Relaxed structures from a DFT study of Th at the coincidence interface of Ir(111) with bcc Ta(110)

They can include metastable forms and reference structures, such as a clean host or a free molecule. Learned potentials proposed many of the starting structures, and made any amorphous part.

A periodic cell (Ir71Ta40Th), relaxed in r2SCAN with the first 22 atoms held:
112
Lattice="-4.078 7.0634 0 -6.7967 -7.0634 0 -0.947 -0.6161 22.7645" pbc="T T T"
Ta -8.378 -6.227 19.543
Ta -6.576 -2.019 19.515
Ta -7.019 0.836 19.543
Ta -5.216 5.044 19.515
Ta -5.884 -4.932 19.557
Ta -8.95 -3.5 19.553
Ta -9.434 -0.747 19.55
Ta -3.997 -0.747 19.55
Ta -4.524 2.131 19.557
Ta -7.591 3.563 19.553
Ir -7.077 -4.745 21.827
Ir -8.327 -2.372 21.829
Ir -5.56 -2.445 21.777
Ir -2.89 -2.372 21.829
Ir -2.92 2.25 21.818
Ir -8.357 2.25 21.818
Ir -5.717 2.318 21.827
Ir -4.201 4.618 21.777
Ir -7.022 -0.145 21.869
Ir -1.585 -0.145 21.869
Ir -9.772 0.006 21.919
Ir -4.335 0.006 21.919
Ir -7.446 -4.958 1.333
Ir -4.737 -4.9 1.344
Ir -8.767 -2.598 1.329
Ir -6.063 -2.567 1.296
Ir -3.33 -2.598 1.322
Ir -10.147 -0.249 1.329
Ir -7.461 -0.213 1.341
Ir -4.71 -0.242 1.334
Ir -2.023 -0.208 1.342
Ir -6.08 2.106 1.328
Ir -3.381 2.162 1.347
Ir -4.705 4.493 1.306
Ir -6.088 -5.723 3.543
Ir -7.43 -3.354 3.536
Ir -4.725 -3.367 3.509
Ir -8.804 -1.012 3.541
Ir -6.089 -1.004 3.534
Ir -3.367 -1.017 3.53
Ir -4.732 1.35 3.537
Ir -7.471 1.361 3.51
Ir -1.991 1.367 3.511
Ir -6.075 3.702 3.536
Ir -3.363 3.717 3.543
Ir -4.728 6.056 3.535
Ir -6.082 -4.154 5.744
Ir -8.794 -4.132 5.741
Ir -4.738 -1.8 5.713
Ir -6.103 0.571 5.729
Ir -3.355 0.57 5.705
Ir -0.658 0.568 5.738
Ir -7.452 2.918 5.743
Ir -10.171 -1.78 5.753
Ir -7.437 -1.776 5.759
Ir -2.027 -1.786 5.755
Ir -8.806 0.563 5.752
Ir -4.725 2.91 5.754
Ir -6.141 -2.649 7.946
Ir -1.933 -0.216 7.946
Ir -3.321 2.194 7.927
Ir -7.464 -4.943 7.971
Ir -3.374 -2.586 7.951
Ir -8.826 -2.524 7.964
Ir -10.197 -0.195 7.997
Ir -7.561 -0.245 8.009
Ir -8.795 2.113 7.968
Ir -6.095 2.202 7.956
Ir -4.731 4.495 7.958
Th -4.75 -0.197 8.199
Ir -3.377 3.691 10.136
Ir -4.75 -3.381 10.161
Ir -7.516 -3.31 10.206
Ir -2.022 1.333 10.243
Ir -7.419 1.357 10.227
Ir -6.144 -5.658 10.285
Ir -6.129 3.813 10.259
Ir -4.838 6.033 10.275
Ir -8.943 -0.953 10.38
Ir -6.261 -1.095 10.479
Ir -4.778 1.519 10.511
Ir -3.514 -0.958 10.603
Ta -7.401 -4.314 12.541
Ta -8.562 1.464 12.537
Ta -4.986 -2.734 12.6
Ta -7.893 -1.46 12.637
Ta -10.894 0.007 12.551
Ta -3.081 1.444 12.61
Ta -6.084 2.747 12.605
Ta -3.648 4.317 12.558
Ta -2.389 -1.472 12.704
Ta -5.47 0.017 12.662
Ta -5.924 -4.93 14.903
Ta -8.913 -3.523 14.87
Ta -6.463 -2.115 14.934
Ta -9.444 -0.689 14.932
Ta -7.033 0.733 14.932
Ta -1.566 0.713 14.913
Ta -4.563 2.126 14.938
Ta -7.561 3.547 14.906
Ta -4.004 -0.697 14.979
Ta -5.07 4.937 14.961
Ta -7.413 -4.215 17.204
Ta -4.996 -2.797 17.207
Ta -7.977 -1.375 17.204
Ta -2.534 -1.375 17.22
Ta -10.946 0.03 17.236
Ta -8.518 1.449 17.209
Ta -3.072 1.448 17.218
Ta -6.057 2.848 17.221
Ta -3.627 4.263 17.204
Ta -5.517 0.031 17.255

A periodic cell (Ir71Ta40Th), relaxed in r2SCAN with the first 22 atoms held:
112
Lattice="-4.078 7.0634 0 -6.7967 -7.0634 0 -0.947 -0.6161 22.7645" pbc="T T T"
Ta -8.378 -6.227 19.543
Ta -6.576 -2.019 19.515
Ta -7.019 0.836 19.543
Ta -5.216 5.044 19.515
Ta -5.884 -4.932 19.557
Ta -8.95 -3.5 19.553
Ta -9.434 -0.747 19.55
Ta -3.997 -0.747 19.55
Ta -4.524 2.131 19.557
Ta -7.591 3.563 19.553
Ir -7.077 -4.745 21.827
Ir -8.327 -2.372 21.829
Ir -5.56 -2.445 21.777
Ir -2.89 -2.372 21.829
Ir -2.92 2.25 21.818
Ir -8.357 2.25 21.818
Ir -5.717 2.318 21.827
Ir -4.201 4.618 21.777
Ir -7.022 -0.145 21.869
Ir -1.585 -0.145 21.869
Ir -9.772 0.006 21.919
Ir -4.335 0.006 21.919
Ir -7.434 -4.967 1.33
Ir -8.766 -2.612 1.319
Ir -6.057 -2.58 1.302
Ir -3.325 -2.615 1.33
Ir -10.141 -0.262 1.325
Ir -4.703 -0.26 1.329
Ir -7.455 -0.222 1.349
Ir -2.02 -0.225 1.343
Ir -8.808 2.148 1.343
Ir -6.079 2.095 1.331
Ir -3.377 2.147 1.347
Ir -4.698 4.483 1.306
Ir -6.099 -5.733 3.507
Ir -7.426 -3.402 3.505
Ir -4.712 -3.371 3.542
Ir -8.798 -1.037 3.533
Ir -6.078 -1.033 3.535
Ir -3.358 -1.037 3.538
Ir -7.443 1.333 3.536
Ir -4.7 1.336 3.506
Ir -2.006 1.324 3.544
Ir -6.064 3.677 3.543
Ir -3.35 3.696 3.544
Ir -4.719 6.031 3.541
Ir -6.083 -4.178 5.738
Ir -7.443 -1.831 5.72
Ir -8.81 0.535 5.713
Ir -6.068 0.548 5.712
Ir -3.361 0.524 5.736
Ir -0.651 0.545 5.744
Ir -4.705 2.889 5.745
Ir -10.148 -1.804 5.758
Ir -4.735 -1.814 5.763
Ir -2.003 -1.823 5.757
Ir -7.431 2.88 5.761
Ir -1.993 2.883 5.752
Ir -4.652 -0.233 7.936
Ir -8.803 2.121 7.914
Ir -7.43 -4.952 7.987
Ir -8.875 -2.665 7.953
Ir -6.045 -2.642 7.961
Ir -3.382 -2.602 7.98
Ir -10.271 -0.258 7.961
Ir -2.021 -0.273 8.009
Ir -3.351 2.039 7.962
Ir -6.037 2.18 7.961
Ir -4.701 4.462 7.962
Th -7.461 -0.258 8.214
Ir -4.698 -3.49 10.22
Ir -7.47 -3.334 10.178
Ir -3.361 3.564 10.189
Ir -6.088 3.721 10.206
Ir -6.056 -5.733 10.276
Ir -3.438 -1.052 10.286
Ir -4.73 1.298 10.267
Ir -1.92 1.261 10.295
Ir -4.781 5.966 10.262
Ir -6.054 -1.182 10.506
Ir -8.998 -1.099 10.515
Ir -7.323 1.326 10.546
Ta -7.365 -4.223 12.547
Ta -4.939 -2.629 12.612
Ta -2.41 -1.359 12.579
Ta -10.939 0.107 12.556
Ta -5.467 0.173 12.637
Ta -3.091 1.568 12.55
Ta -6.027 2.877 12.6
Ta -3.608 4.412 12.564
Ta -7.812 -1.36 12.675
Ta -8.586 1.565 12.664
Ta -5.93 -4.856 14.944
Ta -8.892 -3.443 14.871
Ta -9.438 -0.617 14.931
Ta -3.977 -0.617 14.933
Ta -1.571 0.8 14.916
Ta -4.54 2.211 14.914
Ta -7.542 3.62 14.912
Ta -5.085 5.027 14.914
Ta -6.433 -2.042 14.962
Ta -7.005 0.8 14.967
Ta -7.413 -4.178 17.215
Ta -4.983 -2.757 17.214
Ta -7.973 -1.339 17.212
Ta -2.528 -1.34 17.199
Ta -10.95 0.062 17.237
Ta -8.512 1.483 17.225
Ta -3.067 1.483 17.205
Ta -6.044 2.888 17.214
Ta -3.624 4.303 17.191
Ta -5.505 0.068 17.251

A periodic cell (Ir71Ta40Th), relaxed in r2SCAN with the first 22 atoms held:
112
Lattice="-4.078 7.0634 0 -6.7967 -7.0634 0 -0.947 -0.6161 22.7645" pbc="T T T"
Ta -8.378 -6.227 19.543
Ta -6.576 -2.019 19.515
Ta -7.019 0.836 19.543
Ta -5.216 5.044 19.515
Ta -5.884 -4.932 19.557
Ta -8.95 -3.5 19.553
Ta -9.434 -0.747 19.55
Ta -3.997 -0.747 19.55
Ta -4.524 2.131 19.557
Ta -7.591 3.563 19.553
Ir -7.077 -4.745 21.827
Ir -8.327 -2.372 21.829
Ir -5.56 -2.445 21.777
Ir -2.89 -2.372 21.829
Ir -2.92 2.25 21.818
Ir -8.357 2.25 21.818
Ir -5.717 2.318 21.827
Ir -4.201 4.618 21.777
Ir -7.022 -0.145 21.869
Ir -1.585 -0.145 21.869
Ir -9.772 0.006 21.919
Ir -4.335 0.006 21.919
Ir -7.427 -4.964 1.336
Ir -8.749 -2.611 1.324
Ir -6.048 -2.576 1.302
Ir -3.32 -2.613 1.326
Ir -10.129 -0.252 1.325
Ir -4.693 -0.252 1.331
Ir -7.445 -0.218 1.348
Ir -2.011 -0.213 1.339
Ir -6.068 2.096 1.329
Ir -3.365 2.148 1.342
Ir -8.801 2.151 1.347
Ir -4.685 4.486 1.303
Ir -6.062 -5.736 3.534
Ir -7.404 -3.373 3.537
Ir -4.674 -3.349 3.51
Ir -8.777 -1.03 3.539
Ir -6.061 -1.021 3.54
Ir -3.338 -1.021 3.538
Ir -7.427 1.334 3.539
Ir -4.705 1.329 3.538
Ir -1.99 1.335 3.534
Ir -6.05 3.681 3.542
Ir -3.352 3.711 3.509
Ir -4.704 6.022 3.503
Ir -7.424 -6.534 5.71
Ir -8.781 -4.159 5.716
Ir -6.034 -4.157 5.716
Ir -10.134 -1.81 5.745
Ir -4.687 -1.801 5.747
Ir -1.97 -1.82 5.748
Ir -7.41 2.898 5.739
Ir -4.691 2.903 5.737
Ir -7.409 -1.819 5.765
Ir -8.788 0.536 5.759
Ir -6.067 0.545 5.754
Ir -3.325 0.54 5.753
Ir -5.99 -2.539 7.944
Ir -10.137 -0.26 7.946
Ir -8.673 2.086 7.941
Ir -3.425 2.069 7.922
Ir -3.344 -2.626 7.962
Ir -8.766 -2.536 7.971
Ir -2.044 -0.319 7.981
Ir -7.422 -0.24 8.002
Ir -4.713 -0.192 7.98
Ir -6.049 2.13 7.994
Ir -4.655 4.448 7.963
Th -7.43 -4.948 8.193
Ir -4.647 -3.442 10.146
Ir -3.428 -1.036 10.24
Ir -3.238 3.6 10.155
Ir -6.025 3.761 10.214
Ir -4.707 6.002 10.249
Ir -8.851 -0.994 10.289
Ir -6.075 -1.023 10.252
Ir -7.344 1.315 10.326
Ir -4.679 1.378 10.321
Ir -6.012 -5.689 10.517
Ir -7.367 -3.196 10.459
Ir -1.94 1.198 10.574
Ta -5.055 -2.71 12.535
Ta -3.702 4.365 12.533
Ta -7.922 -1.419 12.613
Ta -2.49 -1.405 12.559
Ta -10.994 0.026 12.631
Ta -5.566 0.063 12.563
Ta -8.56 1.471 12.633
Ta -6.102 2.807 12.559
Ta -7.469 -4.309 12.68
Ta -3.218 1.525 12.682
Ta -8.972 -3.474 14.916
Ta -6.485 -2.083 14.917
Ta -9.472 -0.664 14.946
Ta -4.041 -0.654 14.907
Ta -7.046 0.751 14.931
Ta -7.595 3.587 14.877
Ta -5.141 4.992 14.906
Ta -5.938 -4.904 14.961
Ta -1.614 0.764 14.961
Ta -4.625 2.176 14.951
Ta -7.429 -4.193 17.227
Ta -5.005 -2.772 17.196
Ta -7.992 -1.364 17.207
Ta -2.558 -1.355 17.199
Ta -5.531 0.04 17.236
Ta -8.524 1.464 17.22
Ta -3.097 1.467 17.224
Ta -6.075 2.876 17.21
Ta -3.655 4.292 17.202
Ta -10.966 0.043 17.25

A periodic cell (Ir71Ta40Th), relaxed in r2SCAN with the first 22 atoms held:
112
Lattice="-4.078 7.0634 0 -6.7967 -7.0634 0 -0.947 -0.6161 22.7645" pbc="T T T"
Ta -8.378 -6.227 19.543
Ta -6.576 -2.019 19.515
Ta -7.019 0.836 19.543
Ta -5.216 5.044 19.515
Ta -5.884 -4.932 19.557
Ta -8.95 -3.5 19.553
Ta -9.434 -0.747 19.55
Ta -3.997 -0.747 19.55
Ta -4.524 2.131 19.557
Ta -7.591 3.563 19.553
Ir -7.077 -4.745 21.827
Ir -8.327 -2.372 21.829
Ir -5.56 -2.445 21.777
Ir -2.89 -2.372 21.829
Ir -2.92 2.25 21.818
Ir -8.357 2.25 21.818
Ir -5.717 2.318 21.827
Ir -4.201 4.618 21.777
Ir -7.022 -0.145 21.869
Ir -1.585 -0.145 21.869
Ir -9.772 0.006 21.919
Ir -4.335 0.006 21.919
Ir -7.422 -4.978 1.33
Ir -8.75 -2.62 1.324
Ir -6.052 -2.589 1.306
Ir -3.309 -2.619 1.327
Ir -10.127 -0.263 1.33
Ir -4.693 -0.263 1.319
Ir -7.442 -0.225 1.347
Ir -2.004 -0.223 1.342
Ir -8.798 2.141 1.347
Ir -6.063 2.084 1.326
Ir -4.681 4.476 1.299
Ir -3.359 2.142 1.352
Ir -6.056 -5.751 3.54
Ir -7.378 -3.382 3.505
Ir -4.689 -3.386 3.545
Ir -3.334 -1.065 3.505
Ir -8.77 -1.045 3.538
Ir -6.051 -1.034 3.541
Ir -7.418 1.317 3.538
Ir -4.697 1.311 3.532
Ir -1.981 1.317 3.535
Ir -6.058 3.68 3.505
Ir -3.33 3.689 3.537
Ir -4.696 6.028 3.538
Ir -8.745 -4.165 5.711
Ir -6.042 -4.189 5.74
Ir -7.392 -1.826 5.749
Ir -4.682 -1.833 5.745
Ir -1.968 -1.834 5.748
Ir -8.768 0.511 5.749
Ir -3.338 0.505 5.718
Ir -7.402 2.885 5.74
Ir -4.694 2.885 5.705
Ir -7.428 -6.535 5.762
Ir -10.119 -1.835 5.754
Ir -6.045 0.537 5.751
Ir -8.716 -2.541 7.949
Ir -4.764 -0.32 7.95
Ir -4.665 4.457 7.929
Ir -7.3 -4.97 7.965
Ir -6.019 -2.676 7.962
Ir -3.326 -2.62 7.964
Ir -10.142 -0.256 7.971
Ir -1.941 -0.32 8.004
Ir -7.399 -0.245 8.001
Ir -8.742 2.053 7.957
Ir -6.12 2.08 7.957
Th -3.291 2.056 8.179
Ir -4.616 -3.499 10.188
Ir -7.372 -3.371 10.191
Ir -3.398 -1.087 10.209
Ir -8.817 -1.046 10.209
Ir -6.004 3.689 10.167
Ir -6.032 -5.763 10.284
Ir -6.058 -1.11 10.281
Ir -7.332 1.235 10.333
Ir -4.669 5.919 10.294
Ir -4.717 1.288 10.497
Ir -3.216 3.573 10.503
Ir -1.834 1.155 10.578
Ta -5.04 -2.648 12.527
Ta -6.906 -6.908 12.602
Ta -7.473 -4.188 12.596
Ta -7.929 -1.381 12.561
Ta -2.462 -1.338 12.553
Ta -5.617 0.11 12.61
Ta -8.59 1.547 12.563
Ta -6.116 2.88 12.577
Ta -3.189 1.549 12.699
Ta -3.703 4.454 12.706
Ta -5.947 -4.855 14.917
Ta -8.948 -3.438 14.936
Ta -6.494 -2.03 14.894
Ta -9.475 -0.614 14.922
Ta -4.038 -0.609 14.904
Ta -7.065 0.807 14.933
Ta -7.605 3.634 14.878
Ta -1.602 0.807 14.969
Ta -4.624 2.228 14.96
Ta -5.171 5.05 14.964
Ta -7.423 -4.168 17.218
Ta -5.011 -2.75 17.183
Ta -7.987 -1.336 17.204
Ta -2.565 -1.333 17.212
Ta -10.968 0.069 17.246
Ta -5.534 0.067 17.236
Ta -8.531 1.483 17.207
Ta -3.096 1.488 17.227
Ta -6.08 2.893 17.22
Ta -3.652 4.313 17.217

A periodic cell (Ir71Ta40Th), relaxed in r2SCAN with the first 22 atoms held:
112
Lattice="-4.078 7.0634 0 -6.7967 -7.0634 0 -0.947 -0.6161 22.7645" pbc="T T T"
Ta -8.378 -6.227 19.543
Ta -6.576 -2.019 19.515
Ta -7.019 0.836 19.543
Ta -5.216 5.044 19.515
Ta -5.884 -4.932 19.557
Ta -8.95 -3.5 19.553
Ta -9.434 -0.747 19.55
Ta -3.997 -0.747 19.55
Ta -4.524 2.131 19.557
Ta -7.591 3.563 19.553
Ir -7.077 -4.745 21.827
Ir -8.327 -2.372 21.829
Ir -5.56 -2.445 21.777
Ir -2.89 -2.372 21.829
Ir -2.92 2.25 21.818
Ir -8.357 2.25 21.818
Ir -5.717 2.318 21.827
Ir -4.201 4.618 21.777
Ir -7.022 -0.145 21.869
Ir -1.585 -0.145 21.869
Ir -9.772 0.006 21.919
Ir -4.335 0.006 21.919
Ir -7.439 -4.956 1.328
Ir -8.766 -2.603 1.329
Ir -6.06 -2.574 1.3
Ir -3.33 -2.606 1.324
Ir -10.142 -0.249 1.323
Ir -7.46 -0.208 1.343
Ir -4.711 -0.249 1.328
Ir -2.019 -0.207 1.346
Ir -6.08 2.107 1.337
Ir -3.378 2.162 1.342
Ir -4.702 4.486 1.298
Ir -8.814 2.156 1.351
Ir -6.086 -5.726 3.542
Ir -7.43 -3.372 3.528
Ir -4.719 -3.356 3.536
Ir -8.803 -1.014 3.531
Ir -6.065 -1 3.504
Ir -3.365 -1.022 3.541
Ir -7.449 1.345 3.55
Ir -4.724 1.345 3.544
Ir -2.014 1.324 3.512
Ir -6.07 3.697 3.538
Ir -3.361 3.711 3.533
Ir -4.741 6.061 3.506
Ir -6.091 -4.149 5.748
Ir -7.426 -1.791 5.708
Ir -4.727 -1.787 5.734
Ir -2.006 -1.784 5.745
Ir -6.088 0.565 5.747
Ir -4.706 2.919 5.749
Ir -2.008 2.899 5.713
Ir -3.382 5.279 5.718
Ir -8.809 0.535 5.763
Ir -3.365 0.541 5.756
Ir -0.663 0.556 5.753
Ir -7.441 2.917 5.75
Ir -7.431 -4.932 7.944
Ir -5.993 -2.588 7.915
Ir -3.398 2.049 7.947
Ir -4.811 4.459 7.945
Ir -3.389 -2.548 7.967
Ir -10.203 -0.16 7.99
Ir -4.77 -0.235 7.98
Ir -2.021 -0.228 8.024
Ir -7.416 -0.136 7.971
Ir -8.794 2.114 7.95
Ir -6.072 2.174 7.965
Th -8.822 -2.538 8.182
Ir -4.737 -3.419 10.146
Ir -7.411 1.349 10.239
Ir -1.965 1.35 10.25
Ir -6.15 3.787 10.198
Ir -6.133 -5.658 10.289
Ir -6.187 -1.058 10.259
Ir -3.49 -0.987 10.337
Ir -4.778 1.353 10.26
Ir -4.786 5.999 10.28
Ir -3.478 3.571 10.419
Ir -7.43 -3.305 10.471
Ir -8.939 -0.861 10.591
Ta -5.441 0.032 12.531
Ta -6.005 2.788 12.532
Ta -4.949 -2.718 12.555
Ta -2.408 -1.426 12.584
Ta -10.912 0.03 12.588
Ta -8.528 1.482 12.552
Ta -3.1 1.478 12.552
Ta -7.379 -4.33 12.686
Ta -7.8 -1.449 12.708
Ta -3.56 4.382 12.708
Ta -5.879 -4.926 14.946
Ta -3.984 -0.672 14.912
Ta -6.995 0.736 14.887
Ta -1.571 0.744 14.929
Ta -4.55 2.153 14.903
Ta -7.529 3.556 14.865
Ta -5.11 4.975 14.947
Ta -8.887 -3.509 14.953
Ta -6.405 -2.103 14.954
Ta -9.435 -0.675 14.966
Ta -7.399 -4.208 17.229
Ta -4.972 -2.787 17.202
Ta -7.961 -1.365 17.217
Ta -2.535 -1.364 17.202
Ta -5.505 0.039 17.229
Ta -8.498 1.45 17.212
Ta -3.077 1.453 17.213
Ta -6.048 2.853 17.202
Ta -3.63 4.277 17.214
Ta -10.947 0.038 17.253

A periodic cell (Ir71Ta40Th), relaxed in r2SCAN with the first 22 atoms held:
112
Lattice="-4.078 7.0634 0 -6.7967 -7.0634 0 -0.947 -0.6161 22.7645" pbc="T T T"
Ta -8.378 -6.227 19.543
Ta -6.576 -2.019 19.515
Ta -7.019 0.836 19.543
Ta -5.216 5.044 19.515
Ta -5.884 -4.932 19.557
Ta -8.95 -3.5 19.553
Ta -9.434 -0.747 19.55
Ta -3.997 -0.747 19.55
Ta -4.524 2.131 19.557
Ta -7.591 3.563 19.553
Ir -7.077 -4.745 21.827
Ir -8.327 -2.372 21.829
Ir -5.56 -2.445 21.777
Ir -2.89 -2.372 21.829
Ir -2.92 2.25 21.818
Ir -8.357 2.25 21.818
Ir -5.717 2.318 21.827
Ir -4.201 4.618 21.777
Ir -7.022 -0.145 21.869
Ir -1.585 -0.145 21.869
Ir -9.772 0.006 21.919
Ir -4.335 0.006 21.919
Ir -7.42 -4.964 1.335
Ir -8.744 -2.612 1.324
Ir -6.042 -2.581 1.301
Ir -3.308 -2.613 1.323
Ir -10.127 -0.253 1.326
Ir -4.685 -0.251 1.332
Ir -7.447 -0.217 1.345
Ir -2 -0.216 1.344
Ir -6.063 2.101 1.324
Ir -3.355 2.157 1.345
Ir -4.683 4.487 1.307
Ir -8.794 2.153 1.353
Ir -6.055 -5.734 3.543
Ir -7.395 -3.378 3.541
Ir -4.684 -3.363 3.542
Ir -8.749 -1.016 3.505
Ir -6.055 -1.024 3.543
Ir -3.35 -1.017 3.512
Ir -7.412 1.341 3.545
Ir -4.694 1.309 3.505
Ir -1.98 1.338 3.543
Ir -6.037 3.686 3.529
Ir -3.321 3.698 3.538
Ir -4.692 6.048 3.535
Ir -6.038 -4.168 5.749
Ir -10.102 -1.789 5.712
Ir -7.399 -1.806 5.745
Ir -4.679 -1.792 5.744
Ir -1.974 -1.8 5.716
Ir -8.758 0.54 5.743
Ir -4.682 2.879 5.708
Ir -7.411 -6.525 5.766
Ir -8.768 -4.158 5.766
Ir -6.046 0.54 5.752
Ir -3.327 0.537 5.757
Ir -7.385 2.912 5.752
Ir -3.391 -2.585 7.949
Ir -6.082 2.062 7.946
Ir -7.389 -4.931 7.977
Ir -8.648 -2.582 7.968
Ir -5.999 -2.612 7.951
Ir -7.418 -0.265 8
Ir -4.699 -0.22 7.988
Ir -1.98 -0.227 8.002
Ir -10.097 -0.137 7.955
Ir -8.72 2.121 7.955
Ir -3.271 2.058 7.971
Th -4.631 4.442 8.153
Ir -4.617 -3.452 10.158
Ir -7.314 -3.319 10.222
Ir -6.062 -1.062 10.245
Ir -8.818 -1 10.208
Ir -6.039 -5.717 10.3
Ir -3.382 -0.999 10.3
Ir -7.323 1.294 10.312
Ir -1.873 1.281 10.299
Ir -4.68 1.388 10.278
Ir -6.073 3.752 10.441
Ir -3.12 3.564 10.459
Ir -4.701 6.011 10.476
Ta -5.113 -2.74 12.53
Ta -7.957 -1.433 12.55
Ta -5.56 0.019 12.547
Ta -6.972 -6.932 12.635
Ta -7.543 -4.241 12.577
Ta -2.527 -1.446 12.642
Ta -3.186 1.443 12.565
Ta -8.618 1.464 12.557
Ta -6.137 2.729 12.664
Ta -3.769 4.371 12.68
Ta -5.984 -4.916 14.907
Ta -8.98 -3.486 14.921
Ta -6.526 -2.09 14.893
Ta -9.501 -0.666 14.915
Ta -4.077 -0.679 14.932
Ta -7.07 0.74 14.905
Ta -1.658 0.753 14.941
Ta -4.602 2.142 14.942
Ta -7.642 3.563 14.905
Ta -5.183 4.978 14.974
Ta -7.441 -4.199 17.212
Ta -5.031 -2.789 17.191
Ta -8.004 -1.361 17.196
Ta -2.578 -1.369 17.218
Ta -10.978 0.04 17.24
Ta -5.546 0.034 17.232
Ta -8.543 1.457 17.205
Ta -3.106 1.457 17.221
Ta -6.087 2.855 17.222
Ta -3.662 4.283 17.212

A periodic cell (Ir71Ta40Th), relaxed in r2SCAN with the first 22 atoms held:
112
Lattice="-4.078 7.0634 0 -6.7967 -7.0634 0 -0.947 -0.6161 22.7645" pbc="T T T"
Ta -8.378 -6.227 19.543
Ta -6.576 -2.019 19.515
Ta -7.019 0.836 19.543
Ta -5.216 5.044 19.515
Ta -5.884 -4.932 19.557
Ta -8.95 -3.5 19.553
Ta -9.434 -0.747 19.55
Ta -3.997 -0.747 19.55
Ta -4.524 2.131 19.557
Ta -7.591 3.563 19.553
Ir -7.077 -4.745 21.827
Ir -8.327 -2.372 21.829
Ir -5.56 -2.445 21.777
Ir -2.89 -2.372 21.829
Ir -2.92 2.25 21.818
Ir -8.357 2.25 21.818
Ir -5.717 2.318 21.827
Ir -4.201 4.618 21.777
Ir -7.022 -0.145 21.869
Ir -1.585 -0.145 21.869
Ir -9.772 0.006 21.919
Ir -4.335 0.006 21.919
Ir -7.384 -4.978 1.324
Ir -8.712 -2.621 1.328
Ir -6.01 -2.587 1.296
Ir -3.274 -2.621 1.321
Ir -10.095 -0.27 1.325
Ir -4.658 -0.268 1.326
Ir -7.408 -0.228 1.347
Ir -1.97 -0.228 1.347
Ir -8.757 2.142 1.341
Ir -6.026 2.085 1.329
Ir -4.648 4.474 1.299
Ir -3.32 2.139 1.352
Ir -5.989 -5.754 3.521
Ir -7.335 -3.394 3.526
Ir -4.627 -3.386 3.531
Ir -3.272 -1.053 3.526
Ir -8.71 -1.047 3.547
Ir -5.997 -1.043 3.528
Ir -7.364 1.319 3.53
Ir -4.641 1.313 3.532
Ir -1.912 1.32 3.528
Ir -5.979 3.668 3.532
Ir -3.267 3.685 3.531
Ir -4.633 6.017 3.527
Ir -7.333 -6.543 5.715
Ir -8.684 -4.2 5.71
Ir -5.96 -4.204 5.733
Ir -4.596 -1.831 5.726
Ir -5.961 0.535 5.714
Ir -3.243 0.51 5.708
Ir -7.325 2.874 5.745
Ir -4.596 2.878 5.738
Ir -10.032 -1.831 5.751
Ir -7.316 -1.838 5.755
Ir -1.87 -1.836 5.752
Ir -8.683 0.51 5.756
Ir -7.3 -4.992 7.918
Ir -5.902 -2.646 7.909
Ir -1.853 -0.273 7.941
Ir -4.59 -0.245 7.896
Ir -3.208 2.048 7.921
Ir -5.938 2.112 7.946
Ir -4.522 4.417 7.941
Ir -8.64 -2.644 7.965
Ir -3.208 -2.618 7.958
Ir -10.014 -0.279 7.992
Ir -7.28 -0.277 7.961
Ir -8.651 2.056 7.961
Ir -7.163 -3.463 10.104
Ir -5.797 -1.103 10.116
Ir -3.225 -0.984 10.137
Ir -5.939 -5.754 10.22
Ir -4.61 1.254 10.207
Ir -3.181 3.501 10.208
Ir -5.87 3.708 10.193
Ir -4.654 5.955 10.231
Ir -4.469 -3.461 10.279
Ir -7.205 1.34 10.25
Ir -1.765 1.25 10.29
Th -8.594 -1.11 10.538
Ta -7.11 -6.916 12.536
Ta -7.817 -4.099 12.507
Ta -5.393 -2.685 12.517
Ta -2.662 -1.488 12.518
Ta -5.855 0.079 12.489
Ta -3.301 1.391 12.484
Ta -6.312 2.803 12.541
Ta -3.936 4.297 12.515
Ta -8.755 1.545 12.554
Ta -8.29 -1.302 13.231
Ta -4.178 -0.648 14.828
Ta -6.132 -4.843 14.884
Ta -9.134 -3.486 14.936
Ta -3.682 -3.461 14.865
Ta -7.167 0.806 14.943
Ta -1.766 0.753 14.871
Ta -4.719 2.151 14.866
Ta -5.315 4.967 14.884
Ta -6.572 -2.078 15.032
Ta -9.776 -0.551 15.093
Ta -7.502 -4.184 17.225
Ta -5.062 -2.776 17.215
Ta -2.632 -1.371 17.186
Ta -5.579 0.045 17.23
Ta -8.597 1.488 17.232
Ta -3.157 1.468 17.181
Ta -6.142 2.851 17.193
Ta -3.743 4.28 17.213
Ta -8.066 -1.344 17.273
Ta -11.074 0.061 17.282
